Relaxed crystal structures

CoPd3Al6 (P3m1), relaxed in r2SCAN:
{"group": "P3m1", "cell": {"a": 4.148, "c": 10.231}, "sites": [["Co", "1a", 0, 0, 0], ["Pd", "1a", 0, 0, 0.4964], ["Pd", "1b", "1/3", "2/3", 0.1508], ["Pd", "1b", "1/3", "2/3", 0.6561], ["Al", "1a", 0, 0, 0.2439], ["Al", "1a", 0, 0, 0.7664], ["Al", "1b", "1/3", "2/3", 0.3955], ["Al", "1b", "1/3", "2/3", 0.9041], ["Al", "1c", "2/3", "1/3", 0.0509], ["Al", "1c", "2/3", "1/3", 0.5774]]}

NbCoAl (Cmcm), relaxed in r2SCAN:
{"group": "Cmcm", "cell": {"a": 4.846, "b": 8.566, "c": 8.182}, "sites": [["Nb", "8f", 0, 0.3329, 0.0657], ["Al", "4a", 0, 0, 0], ["Al", "4c", 0, 0.8179, 0.25], ["Co", "8g", 0.2541, 0.0771, 0.25]]}

CoIr4Al5 (P4/mmm), relaxed in r2SCAN:
{"group": "P4/mmm", "cell": {"a": 2.969, "c": 14.772}, "sites": [["Co", "1a", 0, 0, 0], ["Ir", "2g", 0, 0, 0.1942], ["Ir", "2g", 0, 0, 0.3982], ["Al", "2h", 0.5, 0.5, 0.0903], ["Al", "2h", 0.5, 0.5, 0.295], ["Al", "1d", 0.5, 0.5, 0.5]]}

CoRu4Al5 (P4/mmm), relaxed in r2SCAN:
{"group": "P4/mmm", "cell": {"a": 2.959, "c": 14.75}, "sites": [["Co", "1a", 0, 0, 0], ["Ru", "2g", 0, 0, 0.1941], ["Ru", "2g", 0, 0, 0.3983], ["Al", "2h", 0.5, 0.5, 0.0951], ["Al", "2h", 0.5, 0.5, 0.2966], ["Al", "1d", 0.5, 0.5, 0.5]]}

Re4CoAl3 (P4/mmm), relaxed in r2SCAN:
{"group": "P4/mmm", "cell": {"a": 2.961, "c": 12.389}, "sites": [["Co", "1a", 0, 0, 0], ["Al", "2h", 0.5, 0.5, 0.1088], ["Re", "2g", 0, 0, 0.243], ["Re", "2h", 0.5, 0.5, 0.3683], ["Al", "1b", 0, 0, 0.5]]}

CoIr4Al5 (R-3m), relaxed in r2SCAN:
{"group": "R-3m", "cell": {"a": 4.202, "c": 25.791}, "sites": [["Co", "3a", 0, 0, 0], ["Ir", "6c", 0, 0, 0.1997], ["Ir", "6c", 0, 0, 0.3997], ["Al", "6c", 0, 0, 0.098], ["Al", "6c", 0, 0, 0.3016], ["Al", "3b", 0, 0, 0.5]]}

CoOs3Al5 (Cmcm), relaxed in r2SCAN:
{"group": "Cmcm", "cell": {"a": 4.277, "b": 25.999, "c": 4.277}, "sites": [["Os", "4c", 0, 0.0802, 0.25], ["Os", "4c", 0, 0.1949, 0.25], ["Co", "4c", 0, 0.3056, 0.25], ["Os", "4c", 0, 0.419, 0.25], ["Al", "4c", 0, 0.5304, 0.25], ["Al", "4c", 0, 0.6393, 0.25], ["Al", "4c", 0, 0.75, 0.25], ["Al", "4c", 0, 0.8607, 0.25], ["Al", "4c", 0, 0.9699, 0.25]]}

Re5CoAl3 (Fmm2), relaxed in r2SCAN:
{"group": "Fmm2", "cell": {"a": 4.129, "b": 12.286, "c": 9.73}, "sites": [["Al", "4a", 0, 0, 0.003], ["Al", "8c", 0, 0.335, 1.0043], ["Co", "4a", 0, 0, 0.35], ["Re", "8c", 0, 0.3347, 0.3371], ["Re", "4a", 0, 0, 0.6783], ["Re", "8c", 0, 0.3368, 0.6762]]}

Co2Ir7Al10 (R-3m), relaxed in r2SCAN:
{"group": "R-3m", "cell": {"a": 4.18, "c": 50.65}, "sites": [["Al", "6c", 0, 0, 0.0439], ["Ir", "6c", 0, 0, 0.0984], ["Al", "6c", 0, 0, 0.1493], ["Ir", "6c", 0, 0, 0.2007], ["Al", "6c", 0, 0, 0.2528], ["Co", "6c", 0, 0, 0.2998], ["Al", "6c", 0, 0, 0.3469], ["Ir", "6c", 0, 0, 0.3974], ["Al", "6c", 0, 0, 0.4481], ["Ir", "3b", 0, 0, 0.5]]}

Re4CoAl4 (I4mm), relaxed in r2SCAN:
{"group": "I4mm", "cell": {"a": 2.992, "c": 27.457}, "sites": [["Co", "2a", 0, 0, 0], ["Al", "2a", 0, 0, 0.5429], ["Al", "2a", 0, 0, 0.1023], ["Re", "2a", 0, 0, 0.6567], ["Re", "2a", 0, 0, 0.2146], ["Al", "2a", 0, 0, 0.7731], ["Re", "2a", 0, 0, 0.3323], ["Re", "2a", 0, 0, 0.8881], ["Al", "2a", 0, 0, 0.4472]]}
